Relaxed structures from a DFT study of H at the (10-13)[1-210] symmetric tilt grain boundary in hcp Ru

They can include metastable forms and reference structures, such as a clean host or a free molecule. Learned potentials proposed many of the starting structures, and made any amorphous part.

A bicrystal and its third vector (HRu132), relaxed in r2SCAN:
133
Lattice="8.1123 0 0 4.0562 8.2173 0.0003 0 0.001 26.976" pbc="T T T"
Ru 4.732 3.55 0
Ru 7.436 3.55 0
Ru 2.028 3.55 0
Ru 4.732 7.321 0
Ru 7.436 7.321 0
Ru 10.14 7.321 0
Ru 2.028 1.071 1.258
Ru 4.732 1.071 1.258
Ru 7.436 1.071 1.258
Ru 3.38 5.486 1.334
Ru 6.084 5.486 1.333
Ru 8.788 5.486 1.334
Ru 3.38 3.081 2.325
Ru 6.084 3.082 2.325
Ru 8.788 3.081 2.325
Ru 4.732 7.541 2.62
Ru 7.436 7.541 2.62
Ru 10.14 7.541 2.619
Ru 4.732 5.099 3.578
Ru 7.436 5.099 3.578
Ru 10.14 5.099 3.578
Ru 2.028 1.345 3.842
Ru 4.732 1.345 3.842
Ru 7.436 1.345 3.842
Ru 6.084 7.103 4.82
Ru 8.788 7.103 4.82
Ru 11.492 7.103 4.82
Ru 3.38 3.337 5.004
Ru 6.084 3.337 5.004
Ru 8.788 3.337 5.004
Ru 0.676 0.892 6.034
Ru 3.38 0.892 6.034
Ru 6.084 0.892 6.033
Ru 4.732 5.329 6.231
Ru 7.436 5.329 6.231
Ru 10.14 5.329 6.232
Ru 2.028 2.889 7.25
Ru 4.732 2.888 7.251
Ru 7.436 2.888 7.251
Ru 6.084 7.327 7.446
Ru 8.789 7.326 7.446
Ru 11.492 7.326 7.446
Ru 3.379 4.881 8.476
Ru 6.084 4.882 8.478
Ru 8.789 4.881 8.476
Ru 0.675 1.115 8.659
Ru 3.38 1.115 8.659
Ru 6.084 1.117 8.66
Ru 4.731 6.872 9.637
Ru 7.437 6.872 9.637
Ru 10.14 6.874 9.641
Ru 2.028 3.119 9.903
Ru 4.732 3.118 9.906
Ru 7.436 3.118 9.906
Ru 2.028 0.681 10.859
Ru 4.734 0.677 10.863
Ru 7.435 0.677 10.863
Ru 6.084 5.134 11.144
Ru 3.378 5.136 11.155
Ru 8.79 5.136 11.155
Ru 3.379 2.73 12.15
Ru 6.084 2.731 12.15
Ru 8.79 2.73 12.15
Ru 10.14 7.146 12.228
Ru 4.725 7.159 12.211
Ru 7.443 7.159 12.211
Ru 2.028 0.893 13.482
Ru 4.727 0.885 13.486
Ru 7.441 0.885 13.486
Ru 4.714 4.653 13.474
Ru 7.454 4.654 13.474
Ru 10.14 4.662 13.488
H 6.084 5.88 14.025
Ru 3.378 2.73 14.824
Ru 6.084 2.723 14.824
Ru 8.79 2.73 14.824
Ru 10.14 7.15 14.752
Ru 4.713 7.167 14.759
Ru 7.455 7.167 14.76
Ru 3.373 5.137 15.82
Ru 8.796 5.137 15.82
Ru 6.084 5.125 15.855
Ru 2.028 0.686 16.113
Ru 4.735 0.685 16.114
Ru 7.433 0.685 16.114
Ru 2.028 3.121 17.071
Ru 4.732 3.121 17.071
Ru 7.436 3.121 17.071
Ru 4.729 6.875 17.339
Ru 7.439 6.875 17.339
Ru 10.14 6.877 17.338
Ru 0.676 1.117 18.316
Ru 3.38 1.117 18.316
Ru 6.084 1.119 18.317
Ru 3.379 4.883 18.5
Ru 6.084 4.882 18.5
Ru 8.789 4.883 18.5
Ru 6.084 7.328 19.532
Ru 8.789 7.328 19.53
Ru 11.492 7.328 19.53
Ru 2.028 2.89 19.726
Ru 4.732 2.89 19.725
Ru 7.437 2.89 19.725
Ru 4.732 5.331 20.745
Ru 7.436 5.331 20.745
Ru 10.14 5.331 20.745
Ru 0.676 0.894 20.943
Ru 3.38 0.894 20.943
Ru 6.084 0.894 20.943
Ru 3.38 3.339 21.973
Ru 6.084 3.34 21.972
Ru 8.788 3.339 21.973
Ru 6.084 7.105 22.157
Ru 8.788 7.105 22.157
Ru 11.492 7.105 22.157
Ru 2.028 1.348 23.135
Ru 4.732 1.347 23.134
Ru 7.436 1.347 23.134
Ru 4.732 5.101 23.398
Ru 7.436 5.101 23.398
Ru 10.14 5.101 23.399
Ru 4.732 7.543 24.357
Ru 7.436 7.543 24.357
Ru 10.14 7.543 24.357
Ru 3.38 3.083 24.651
Ru 6.084 3.084 24.651
Ru 8.788 3.083 24.651
Ru 3.38 5.487 25.643
Ru 6.084 5.488 25.643
Ru 8.788 5.487 25.643
Ru 2.028 1.073 25.718
Ru 4.732 1.073 25.718
Ru 7.436 1.073 25.718

A bicrystal and its third vector (HRu88), relaxed in r2SCAN:
89
Lattice="5.4082 0 0 1.352 8.2173 0.0006 0.0001 0.0019 26.9795" pbc="T T T"
Ru 2.027 3.548 0.002
Ru 4.731 3.548 0.002
Ru 2.029 7.32 0.002
Ru 4.733 7.32 0.002
Ru 2.028 1.072 1.258
Ru 4.733 1.073 1.257
Ru 3.38 5.486 1.333
Ru 6.085 5.486 1.333
Ru 0.676 3.082 2.327
Ru 3.38 3.082 2.328
Ru 2.028 7.541 2.62
Ru 4.732 7.541 2.621
Ru 2.029 5.098 3.578
Ru 4.733 5.098 3.578
Ru 2.028 1.345 3.843
Ru 4.732 1.345 3.843
Ru 3.38 7.103 4.818
Ru 6.085 7.104 4.818
Ru 0.676 3.338 5.005
Ru 3.38 3.338 5.005
Ru 0.676 0.893 6.035
Ru 3.381 0.893 6.035
Ru 2.028 5.33 6.231
Ru 4.732 5.33 6.232
Ru 2.028 2.89 7.252
Ru 4.732 2.889 7.252
Ru 3.38 7.328 7.444
Ru 6.084 7.327 7.445
Ru 3.38 4.883 8.478
Ru 6.084 4.883 8.474
Ru 0.676 1.118 8.661
Ru 3.379 1.118 8.661
Ru 2.028 6.875 9.637
Ru 4.732 6.875 9.638
Ru 2.028 3.121 9.905
Ru 4.731 3.119 9.908
Ru 2.029 0.685 10.862
Ru 4.732 0.679 10.864
Ru 3.38 5.137 11.144
Ru 6.084 5.136 11.153
Ru 0.676 2.731 12.148
Ru 3.379 2.733 12.154
Ru 2.021 7.159 12.214
Ru 4.739 7.16 12.214
Ru 2.028 0.893 13.485
Ru 4.731 0.88 13.489
Ru 2.004 4.655 13.477
Ru 4.758 4.654 13.477
H 3.385 5.874 14.021
Ru 0.675 2.73 14.829
Ru 3.381 2.725 14.825
Ru 2.008 7.169 14.764
Ru 4.752 7.169 14.764
Ru 6.084 5.136 15.83
Ru 3.38 5.129 15.86
Ru 2.028 0.691 16.118
Ru 4.732 0.693 16.121
Ru 2.028 3.123 17.075
Ru 4.731 3.125 17.077
Ru 2.026 6.88 17.346
Ru 4.734 6.881 17.346
Ru 0.676 1.12 18.322
Ru 3.38 1.122 18.321
Ru 3.38 4.886 18.506
Ru 6.084 4.887 18.508
Ru 3.38 7.331 19.539
Ru 6.084 7.33 19.537
Ru 2.028 2.893 19.731
Ru 4.733 2.893 19.73
Ru 2.028 5.334 20.75
Ru 4.732 5.333 20.751
Ru 0.677 0.896 20.948
Ru 3.38 0.896 20.948
Ru 0.676 3.342 21.978
Ru 3.38 3.342 21.978
Ru 3.381 7.107 22.165
Ru 6.085 7.108 22.166
Ru 2.029 1.35 23.141
Ru 4.732 1.349 23.139
Ru 2.029 5.103 23.405
Ru 4.733 5.103 23.404
Ru 2.028 7.545 24.363
Ru 4.733 7.544 24.363
Ru 0.676 3.086 24.655
Ru 3.381 3.086 24.655
Ru 3.381 5.489 25.649
Ru 6.085 5.489 25.65
Ru 2.029 1.076 25.725
Ru 4.733 1.076 25.725

A bicrystal and its third vector (HRu44), relaxed in r2SCAN:
45
Lattice="2.7041 0 0 -1.3521 8.2173 0.0008 0.0001 0.0026 27.0034" pbc="T T T"
Ru 2.028 3.55 0.001
Ru -0.676 7.323 0
Ru 2.028 1.075 1.257
Ru 0.676 5.488 1.332
Ru 0.676 3.084 2.327
Ru -0.676 7.543 2.619
Ru -0.676 5.1 3.577
Ru 2.028 1.348 3.841
Ru 0.676 7.106 4.817
Ru 0.676 3.341 5.005
Ru 0.676 0.894 6.032
Ru -0.676 5.331 6.231
Ru 2.028 2.891 7.253
Ru 0.676 7.33 7.443
Ru 0.676 4.884 8.474
Ru 0.676 1.119 8.659
Ru -0.676 6.874 9.635
Ru 2.028 3.119 9.909
Ru 2.028 0.684 10.863
Ru 0.676 5.136 11.141
Ru 0.676 2.729 12.153
Ru -0.676 7.171 12.203
Ru 2.028 0.875 13.493
Ru -0.676 4.64 13.477
H 0.677 5.883 14.033
Ru 0.676 2.72 14.841
Ru -0.676 7.183 14.788
Ru 0.676 5.126 15.888
Ru 2.028 0.701 16.138
Ru 2.028 3.125 17.097
Ru -0.676 6.883 17.37
Ru 0.676 1.121 18.344
Ru 0.676 4.887 18.531
Ru 0.676 7.332 19.561
Ru 2.028 2.894 19.751
Ru -0.676 5.335 20.773
Ru 0.676 0.897 20.972
Ru 0.676 3.345 22
Ru 0.676 7.112 22.189
Ru 2.028 1.354 23.164
Ru -0.676 5.106 23.428
Ru -0.676 7.548 24.386
Ru 0.676 3.089 24.677
Ru 2.028 1.08 25.747
Ru 0.676 5.492 25.672
